Relaxed crystal structures

PrAgSn (P63mc), relaxed in r2SCAN:
{"group": "P6_3mc", "cell": {"a": 4.798, "c": 7.777}, "sites": [["Pr", "2a", 0, 0, 0], ["Ag", "2b", "1/3", "2/3", 0.1991], ["Sn", "2b", "1/3", "2/3", 0.7795]]}

Ag3Sn (Pmmn), relaxed in r2SCAN:
{"group": "Pmmn", "origin": 2, "cell": {"a": 6.005, "b": 4.802, "c": 5.22}, "sites": [["Sn", "2a", 0.25, 0.25, 0.1676], ["Ag", "2b", 0.25, 0.75, 0.8264], ["Ag", "4f", -0.0004, 0.25, 0.6623]]}

Ag7Sn (P-6m2), relaxed in r2SCAN:
{"group": "P-6m2", "cell": {"a": 5.879, "c": 4.809}, "sites": [["Sn", "1a", 0, 0, 0], ["Ag", "3j", 0.5001, 0.4999, 0], ["Ag", "1d", "1/3", "2/3", 0.5], ["Ag", "3k", 0.8308, 0.1692, 0.5]]}

Ag5Sn (R32), relaxed in r2SCAN:
{"group": "R32", "cell": {"a": 5.127, "c": 14.437}, "sites": [["Sn", "3a", 0, 0, 0], ["Ag", "6c", 0, 0, 0.3336], ["Ag", "9e", 0.3306, 0, 0.5]]}

Ag7Sb (P-6m2), relaxed in r2SCAN:
{"group": "P-6m2", "cell": {"a": 5.925, "c": 4.816}, "sites": [["Sb", "1a", 0, 0, 0], ["Ag", "3j", 0.4987, 0.5013, 0], ["Ag", "1d", "1/3", "2/3", 0.5], ["Ag", "3k", 0.8285, 0.1715, 0.5]]}

PrSn3 (Pm-3m), relaxed in r2SCAN:
{"group": "Pm-3m", "cell": {"a": 4.78}, "sites": [["Pr", "1a", 0, 0, 0], ["Sn", "3c", 0, 0.5, 0.5]]}

PrSn3 (Pm-3m), relaxed in PBEsol:
{"group": "Pm-3m", "cell": {"a": 4.72}, "sites": [["Pr", "1a", 0, 0, 0], ["Sn", "3c", 0, 0.5, 0.5]]}

Ag3Sn (P63/mmc), relaxed in r2SCAN:
{"group": "P6_3/mmc", "cell": {"a": 6.032, "c": 4.786}, "sites": [["Sn", "2c", "1/3", "2/3", 0.25], ["Ag", "6h", 0.8367, 0.6734, 0.25]]}

Ag2Sn (Cmcm), relaxed in r2SCAN:
{"group": "Cmcm", "cell": {"a": 9.071, "b": 5.32, "c": 4.931}, "sites": [["Sn", "4c", 0, 0.3018, 0.25], ["Ag", "8g", 0.3251, 0.3311, 0.25]]}

Ag2In (Cmcm), relaxed in r2SCAN:
{"group": "Cmcm", "cell": {"a": 9.009, "b": 5.227, "c": 4.827}, "sites": [["In", "4c", 0, 0.3124, 0.25], ["Ag", "8g", 0.3297, 0.327, 0.25]]}

Ag3Sn (I4/mmm), relaxed in r2SCAN:
{"group": "I4/mmm", "cell": {"a": 4.24, "c": 8.396}, "sites": [["Sn", "2a", 0, 0, 0], ["Ag", "2b", 0, 0, 0.5], ["Ag", "4d", 0, 0.5, 0.25]]}
